Relaxed surfaces of FeVO3 (R-3)

Miller indices refer to the conventional cell with roughly a = 5.0 Å, c = 13.9 Å. A slab's termination, or an adsorbate's site, needn't be the most stable one. Unless it was free, the lattice is the bulk crystal's, which may come from another functional.

A (0001) slab with OH added as an adsorbate (4 Fe, 1 H, 13 O and 4 V atoms, net moment 13 μB), relaxed in r2SCAN+U with the first 6 atoms held:
22
Lattice="5.0453 0 0 -2.5227 4.3694 0 0 0 23.0759" pbc="T T F"
Fe 0.015 0.01 6.51
O 1.872 0.011 6.901
O 4.101 1.583 6.933
O 1.591 2.777 6.88
V 0.014 2.928 7.779
V 2.524 1.47 8.108
O 0.783 1.586 9.111
O -1.534 2.897 9.121
O 0.751 4.258 9.129
Fe -2.52 4.368 9.946
Fe 0.001 2.925 10.633
O 1.536 0.037 11.449
O 1.781 3.027 11.439
O 4.251 1.325 11.453
V 2.519 1.447 12.47
V 4.989 0.001 12.793
O 0.9 1.395 13.611
O 3.278 2.897 13.592
O 3.421 0.033 13.657
Fe -0.029 2.867 14.408
O -0.091 2.852 16.208
H 0.511 2.327 16.741

A (0001) slab with O added as an adsorbate (4 Fe, 13 O and 4 V atoms, net moment 12 μB), relaxed in r2SCAN+U with the first 6 atoms held:
21
Lattice="5.0453 0 0 -2.5227 4.3694 0 0 0 23.0759" pbc="T T F"
Fe 0.015 0.01 6.51
O 1.872 0.011 6.901
O 4.101 1.583 6.933
O 1.591 2.777 6.88
V 0.014 2.928 7.779
V 2.524 1.47 8.108
O 0.781 1.589 9.113
O -1.537 2.897 9.12
O 0.751 4.258 9.13
Fe 0.001 0.001 9.947
Fe -0.004 2.925 10.633
O 1.535 0.042 11.442
O 1.779 3.027 11.444
O 4.248 1.321 11.453
V 2.52 1.452 12.472
V 2.494 4.361 12.794
O 3.393 0.048 13.639
O 0.889 1.403 13.583
O 3.296 2.927 13.619
Fe 0 2.888 14.392
O 0.597 2.85 15.915

A (0001) slab with O added as an adsorbate (4 Fe, 13 O and 4 V atoms, net moment 12 μB), relaxed in r2SCAN+U with the first 6 atoms held:
21
Lattice="5.0453 0 0 -2.5227 4.3694 0 0 0 23.0759" pbc="T T F"
Fe 0.015 0.01 6.51
O 1.872 0.011 6.901
O 4.101 1.583 6.933
O 1.591 2.777 6.88
V 0.014 2.928 7.779
V 2.524 1.47 8.108
O 0.784 1.585 9.11
O -1.532 2.896 9.121
O 0.751 4.257 9.131
Fe -2.52 4.368 9.944
Fe 0.002 2.925 10.636
O 1.53 0.039 11.447
O 1.786 3.02 11.438
O 4.252 1.327 11.453
V 2.518 1.449 12.468
V 4.99 0.001 12.791
O 3.428 0.019 13.632
O 0.911 1.396 13.617
O 3.304 2.894 13.591
Fe -0.032 2.842 14.419
O 0.072 2.863 16.173

A (0001) slab with O added as an adsorbate (4 Fe, 13 O and 4 V atoms, net moment 12 μB), relaxed in r2SCAN+U with the first 6 atoms held:
21
Lattice="5.0453 0 0 -2.5227 4.3694 0 0 0 23.0759" pbc="T T F"
Fe 0.015 0.01 6.51
O 1.872 0.011 6.901
O 4.101 1.583 6.933
O 1.591 2.777 6.88
V 0.014 2.928 7.779
V 2.524 1.47 8.108
O 0.784 1.586 9.115
O -1.542 2.901 9.114
O 0.751 4.253 9.135
Fe 0.001 0.002 9.945
Fe 0.006 2.921 10.626
O 1.514 0.008 11.449
O 4.204 1.36 11.437
O 1.769 3.001 11.498
V 2.507 1.417 12.481
V -0.022 0.07 12.739
O 3.385 0.123 13.694
O 0.945 1.399 13.698
O 3.33 2.889 13.66
Fe 0.159 2.925 14.392
O -1.593 2.831 15.124

A (0001) slab with O added as an adsorbate (4 Fe, 13 O and 4 V atoms, net moment 14 μB), relaxed in r2SCAN+U with the first 6 atoms held:
21
Lattice="5.0453 0 0 -2.5227 4.3694 0 0 0 23.0759" pbc="T T F"
Fe 0.015 0.01 6.51
O 1.872 0.011 6.901
O 4.101 1.583 6.933
O 1.591 2.777 6.88
V 0.014 2.928 7.779
V 2.524 1.47 8.108
O 0.785 1.586 9.114
O -1.535 2.897 9.118
O 0.75 4.254 9.132
Fe -0.001 0.004 9.949
Fe -0.001 2.918 10.632
O 1.531 0.022 11.442
O 4.245 1.323 11.441
O 1.795 3.01 11.447
V 2.535 1.451 12.462
V -2.468 4.307 12.812
O 3.42 0.102 13.579
O 0.923 1.391 13.57
O 3.294 2.96 13.652
Fe 0.091 2.94 14.441
O 0.228 3.206 16.197

A (0001) slab with O added as an adsorbate (4 Fe, 13 O and 4 V atoms, net moment 12 μB), relaxed in r2SCAN+U with the first 6 atoms held:
21
Lattice="5.0453 0 0 -2.5227 4.3694 0 0 0 23.0759" pbc="T T F"
Fe 0.015 0.01 6.51
O 1.872 0.011 6.901
O 4.101 1.583 6.933
O 1.591 2.777 6.88
V 0.014 2.928 7.779
V 2.524 1.47 8.108
O 0.784 1.588 9.113
O -1.539 2.898 9.119
O 0.75 4.253 9.132
Fe 0 0.003 9.946
Fe -0.004 2.918 10.633
O 1.529 0.026 11.44
O 4.225 1.323 11.436
O 1.784 3.031 11.458
V 2.53 1.463 12.47
V 0.012 0.005 12.792
O 3.383 0.048 13.591
O 0.857 1.375 13.594
O 3.289 2.901 13.667
Fe -0.024 2.931 14.42
O 0.102 2.882 16.173

A (0001) slab with O added as an adsorbate (4 Fe, 13 O and 4 V atoms, net moment 14 μB), relaxed in r2SCAN+U with the first 6 atoms held:
21
Lattice="5.0453 0 0 -2.5227 4.3694 0 0 0 23.0759" pbc="T T F"
Fe 0.015 0.01 6.51
O 1.872 0.011 6.901
O 4.101 1.583 6.933
O 1.591 2.777 6.88
V 0.014 2.928 7.779
V 2.524 1.47 8.108
O 0.783 1.583 9.113
O -1.538 2.898 9.12
O 0.752 4.253 9.132
Fe 2.522 4.368 9.961
Fe 0.003 2.918 10.628
O 1.54 0.03 11.443
O 4.26 1.32 11.437
O 1.785 3.021 11.439
V 2.527 1.459 12.401
V 0.007 0.007 12.869
O 3.454 0.078 13.59
O 0.869 1.355 13.592
O 3.268 2.955 13.589
Fe -0.001 2.911 14.53
O -0.053 2.949 16.169

A (0001) slab with O added as an adsorbate (4 Fe, 13 O and 4 V atoms, net moment 14 μB), relaxed in r2SCAN+U with the first 6 atoms held:
21
Lattice="5.0453 0 0 -2.5227 4.3694 0 0 0 23.0759" pbc="T T F"
Fe 0.015 0.01 6.51
O 1.872 0.011 6.901
O 4.101 1.583 6.933
O 1.591 2.777 6.88
V 0.014 2.928 7.779
V 2.524 1.47 8.108
O 0.783 1.583 9.112
O -1.537 2.897 9.119
O 0.751 4.253 9.135
Fe -2.522 4.368 9.96
Fe 0.003 2.918 10.628
O 1.529 0.023 11.441
O 4.259 1.322 11.44
O 1.789 3.009 11.438
V 2.532 1.459 12.404
V -2.498 4.363 12.865
O 3.469 0.062 13.567
O 0.895 1.349 13.609
O 3.29 2.951 13.595
Fe 0.014 2.895 14.528
O -0.157 3.247 16.12

A (0001) slab with O added as an adsorbate (4 Fe, 13 O and 4 V atoms, net moment 12 μB), relaxed in r2SCAN+U with the first 6 atoms held:
21
Lattice="5.0453 0 0 -2.5227 4.3694 0 0 0 23.0759" pbc="T T F"
Fe 0.015 0.01 6.51
O 1.872 0.011 6.901
O 4.101 1.583 6.933
O 1.591 2.777 6.88
V 0.014 2.928 7.779
V 2.524 1.47 8.108
O 0.784 1.586 9.111
O -1.533 2.896 9.122
O 0.752 4.256 9.129
Fe -2.521 4.368 9.946
Fe 0.002 2.923 10.633
O 1.552 0.052 11.439
O 1.78 3.032 11.441
O 4.259 1.314 11.453
V 2.525 1.454 12.468
V 2.525 4.36 12.793
O 0.869 1.425 13.589
O 3.284 2.949 13.601
O 3.383 0.081 13.656
Fe 0.033 2.933 14.422
O -0.063 2.858 16.175

A (0001) slab (4 Fe, 12 O and 4 V atoms, net moment 14 μB), relaxed in r2SCAN+U with the first 6 atoms held:
20
Lattice="5.0453 0 0 -2.5227 4.3694 0 0 0 23.0759" pbc="T T F"
Fe 0.015 0.01 6.51
O 1.872 0.011 6.901
O 4.101 1.583 6.933
O 1.591 2.777 6.88
V 0.014 2.928 7.779
V 2.524 1.47 8.108
O 0.783 1.579 9.112
O -1.538 2.898 9.118
O 0.752 4.255 9.136
Fe 2.522 4.368 9.96
Fe 0.004 2.913 10.622
O 1.783 2.991 11.439
O 1.53 0.001 11.462
O 4.27 1.34 11.461
V 2.539 1.453 12.46
V 2.53 4.31 12.804
O 3.512 0.095 13.644
O 1.033 1.262 13.702
O 3.27 2.86 13.684
Fe 0.063 2.839 14.086

A (0001) slab with O2H added as an adsorbate (4 Fe, 1 H, 14 O and 4 V atoms, net moment 13 μB), relaxed in r2SCAN+U with the first 6 atoms held:
23
Lattice="5.0453 0 0 -2.5227 4.3694 0 0 0 23.0759" pbc="T T F"
Fe 0.015 0.01 6.51
O 1.872 0.011 6.901
O 4.101 1.583 6.933
O 1.591 2.777 6.88
V 0.014 2.928 7.779
V 2.524 1.47 8.108
O 0.781 1.586 9.112
O -1.534 2.896 9.122
O 0.751 4.259 9.129
Fe -2.52 4.366 9.947
Fe -0.002 2.929 10.633
O 1.538 0.044 11.448
O 1.775 3.035 11.44
O 4.251 1.327 11.456
V 2.52 1.45 12.469
V 4.99 0.004 12.797
O 0.882 1.41 13.591
O 3.258 2.903 13.607
O 3.417 0.054 13.676
Fe -0.033 2.899 14.402
O 0.154 2.644 16.24
O -0.642 3.862 16.381
H -1.462 3.522 16.774

A (0001) slab with O2H added as an adsorbate (4 Fe, 1 H, 14 O and 4 V atoms, net moment 13 μB), relaxed in r2SCAN+U with the first 6 atoms held:
23
Lattice="5.0453 0 0 -2.5227 4.3694 0 0 0 23.0759" pbc="T T F"
Fe 0.015 0.01 6.51
O 1.872 0.011 6.901
O 4.101 1.583 6.933
O 1.591 2.777 6.88
V 0.014 2.928 7.779
V 2.524 1.47 8.108
O 0.783 1.587 9.113
O -1.534 2.897 9.121
O 0.751 4.259 9.128
Fe -2.52 4.367 9.947
Fe 0.001 2.927 10.632
O 1.778 3.038 11.439
O 1.541 0.04 11.451
O 4.248 1.325 11.452
V 2.518 1.45 12.47
V 4.991 0.008 12.794
O 0.886 1.417 13.588
O 3.261 2.897 13.593
O 3.425 0.053 13.684
Fe -0.038 2.896 14.397
O -0.003 2.657 16.245
O -0.711 3.933 16.313
H 2.494 0.152 16.672

A (0001) slab (4 Fe, 12 O and 4 V atoms, net moment 12 μB), relaxed in r2SCAN+U with the first 6 atoms held:
20
Lattice="5.0453 0 0 -2.5227 4.3694 0 0 0 23.0759" pbc="T T F"
Fe 0.015 0.01 6.51
O 1.872 0.011 6.901
O 4.101 1.583 6.933
O 1.591 2.777 6.88
V 0.014 2.928 7.779
V 2.524 1.47 8.108
O 0.784 1.583 9.113
O -1.536 2.897 9.12
O 0.752 4.259 9.131
Fe 2.523 4.367 9.951
Fe 0.004 2.921 10.627
O 1.774 3.028 11.447
O 1.539 0.019 11.46
O 4.265 1.336 11.465
V 2.525 1.447 12.469
V 2.507 4.359 12.8
O 0.951 1.33 13.649
O 3.461 0.134 13.699
O 3.176 2.9 13.674
Fe -0.015 2.901 14.068
